Relaxed surfaces of MgB2 (P6/mmm)

Miller indices refer to the conventional cell with roughly a = 3.1 Å, c = 3.5 Å. A slab's termination, or an adsorbate's site, needn't be the most stable one. Unless it was free, the lattice is the bulk crystal's, which may come from another functional.

A (0001) slab (16 B and 8 Mg atoms), relaxed in PBEsol:
24
Lattice="3.0632 0 0 0 5.3056 0 0 0 28.3145" pbc="T T F"
Mg 0 0 7.358
B 1.532 0.926 8.904
B 0 1.782 8.916
B 0 3.524 8.916
B 1.532 4.38 8.904
Mg 1.532 2.653 10.649
Mg 0 0 10.66
B 1.532 0.88 12.41
B 0 1.773 12.412
B 0 3.533 12.412
B 1.532 4.426 12.41
Mg 0 0 14.159
Mg 1.532 2.653 14.156
B 1.532 0.88 15.902
B 0 1.773 15.904
B 0 3.533 15.904
B 1.532 4.426 15.902
Mg 0 0 17.666
Mg 1.532 2.653 17.654
B 1.532 0.871 19.398
B 0 1.727 19.411
B 0 3.579 19.411
B 1.532 4.435 19.398
Mg 1.532 2.653 20.957

A (0001) slab (8 B and 4 Mg atoms), relaxed in PBEsol with the first 6 atoms held:
12
Lattice="3.0632 0 0 -1.5316 2.6528 0 0 0 26.5652" pbc="T T F"
B 1.532 0.884 10.659
B 0 1.769 10.659
Mg 0 0 12.408
B 1.532 0.884 14.157
B 0 1.769 14.157
Mg 0 0 15.907
B 1.532 0.884 7.187
B 0 1.769 7.187
Mg 0 0 8.883
B 1.532 0.884 17.666
B 0 1.769 17.666
Mg 0 0 19.354

A (10-11) slab (14 B and 7 Mg atoms), relaxed in PBEsol:
21
Lattice="3.0632 0 0 1.5316 4.3906 0 0 0 27.7077" pbc="T T F"
B 1.532 0.657 7.308
Mg 3.063 2.654 7.481
B 3.063 0.234 7.651
B 1.532 3.575 9.268
Mg 1.532 1.163 9.683
B 3.063 3.111 9.92
B 3.063 2.04 11.374
Mg 1.532 3.967 11.753
B 1.532 1.505 12.088
B 1.532 0.449 13.483
Mg 3.063 2.37 13.854
B 1.532 4.291 14.224
B 1.532 3.235 15.619
Mg 1.532 0.773 15.955
B 3.063 2.7 16.334
B 3.063 1.629 17.788
Mg 1.532 3.577 18.025
B 1.532 1.166 18.44
B 1.532 0.116 20.057
Mg 3.063 2.086 20.227
B 1.532 4.083 20.4

A (10-12) slab (40 B and 20 Mg atoms), relaxed in PBEsol:
60
Lattice="6.1264 0 0 0 6.3553 0 0 0 28.9238" pbc="T T F"
Mg 0 0.126 7.218
B 3.063 1.943 7.773
B 0 2.416 7.765
B 1.502 1.764 8.013
B 4.625 1.764 8.013
Mg 1.5 4.147 8.642
Mg 4.626 4.147 8.642
B 1.553 0.2 9.06
B 4.574 0.2 9.06
B 3.063 5.841 9.501
B 0 5.889 9.553
Mg 0 1.934 10.135
Mg 3.063 1.936 10.165
B 3.063 4.364 10.54
B 0 4.385 10.562
B 1.533 3.644 11.045
B 4.594 3.644 11.045
Mg 1.535 6.069 11.542
Mg 4.592 6.069 11.542
B 1.528 2.16 12.025
B 4.598 2.16 12.025
B 0 1.414 12.523
B 3.063 1.412 12.519
Mg 0 3.862 13.003
Mg 3.063 3.86 13.003
B 0 6.298 13.489
B 3.063 6.296 13.485
B 1.53 5.551 13.981
B 4.596 5.551 13.981
Mg 1.529 1.637 14.462
Mg 4.598 1.637 14.462
B 1.53 4.079 14.943
B 4.596 4.079 14.943
B 0 3.332 15.435
B 3.063 3.334 15.439
Mg 0 5.768 15.921
Mg 3.063 5.771 15.921
B 0 1.861 16.401
B 3.063 1.863 16.405
B 1.528 1.114 16.899
B 4.598 1.114 16.899
Mg 1.535 3.561 17.382
Mg 4.592 3.561 17.382
B 1.533 5.986 17.879
B 4.594 5.986 17.879
B 0 5.245 18.362
B 3.063 5.266 18.384
Mg 0 1.341 18.789
Mg 3.063 1.339 18.759
B 0 3.741 19.371
B 3.063 3.789 19.423
B 1.553 3.075 19.864
B 4.574 3.075 19.864
Mg 1.5 5.483 20.282
Mg 4.626 5.483 20.282
B 1.502 1.511 20.911
B 4.625 1.511 20.911
B 0 0.859 21.159
B 3.063 1.332 21.151
Mg 0 3.149 21.706

A (10-13) slab (20 B and 10 Mg atoms), relaxed in PBEsol:
30
Lattice="3.0632 0 0 1.5316 8.6935 0 0 0 24.2843" pbc="T T F"
Mg 1.533 4.027 7.344
B 2.279 7.799 7.392
B 3.849 7.799 7.392
B 1.532 6.275 8.169
Mg 3.064 1.354 8.386
B 3.064 5.463 8.511
B 3.064 3.757 9.193
B 1.533 2.922 9.532
Mg 3.064 7.687 9.665
B 1.532 1.315 10.321
Mg 1.532 5.257 10.507
B 3.065 0.517 10.751
B 1.531 7.603 11.494
Mg 3.063 2.808 11.561
B 3.065 6.76 11.839
B 3.062 5.137 12.445
Mg 1.531 0.396 12.724
B 1.532 4.294 12.79
B 1.53 2.686 13.534
Mg 1.531 6.64 13.778
B 3.063 1.889 13.963
Mg 3.063 4.21 14.619
B 3.062 0.281 14.752
B 3.063 8.14 15.091
B 3.062 6.434 15.773
Mg 1.531 1.85 15.898
B 1.531 5.622 16.115
B 0.784 4.098 16.892
B 2.277 4.098 16.892
Mg 1.53 7.87 16.94

A (11-22) slab (40 B and 20 Mg atoms), relaxed in PBEsol:
60
Lattice="4.6501 0 0 0 10.6112 0 0 0 25.8433" pbc="T T F"
Mg 0.009 0 7.106
B 2.265 0.771 7.291
B 2.265 9.84 7.291
B 1.328 1.868 8.139
B 1.328 8.743 8.139
Mg 3.59 2.657 8.269
Mg 3.59 7.954 8.269
B 1.153 3.447 8.474
B 1.153 7.164 8.474
B 0.301 0.878 9.432
B 0.248 4.437 9.389
B 0.248 6.174 9.389
B 0.301 9.733 9.432
Mg 2.634 0 9.519
Mg 2.575 5.306 9.458
B 3.956 1.761 10.58
B 3.919 3.509 10.603
B 3.919 7.102 10.603
B 3.956 8.85 10.58
Mg 1.63 2.629 10.68
Mg 1.63 7.982 10.68
Mg 0.619 0 11.78
B 2.941 0.881 11.764
B 2.94 4.424 11.752
Mg 0.607 5.306 11.782
B 2.94 6.187 11.752
B 2.941 9.73 11.764
B 1.931 1.764 12.922
Mg 4.256 2.638 12.922
B 1.931 3.534 12.922
B 1.931 7.078 12.922
Mg 4.256 7.973 12.922
B 1.931 8.848 12.922
Mg 3.242 0 14.063
B 0.92 0.881 14.079
B 0.921 4.424 14.091
Mg 3.254 5.306 14.061
B 0.921 6.187 14.091
B 0.92 9.73 14.079
Mg 2.232 2.629 15.164
B 4.592 3.509 15.24
B 4.592 7.102 15.24
Mg 2.232 7.982 15.164
B 4.555 1.761 15.263
B 4.555 8.85 15.263
Mg 1.227 0 16.325
B 3.561 0.878 16.412
Mg 1.287 5.306 16.385
B 3.561 9.733 16.412
B 3.613 4.437 16.455
B 3.613 6.174 16.455
B 2.708 3.447 17.37
B 2.708 7.164 17.37
Mg 0.272 2.657 17.574
Mg 0.272 7.954 17.574
B 2.534 1.868 17.704
B 2.534 8.743 17.704
B 1.596 0.771 18.552
B 1.596 9.84 18.552
Mg 3.852 0 18.737
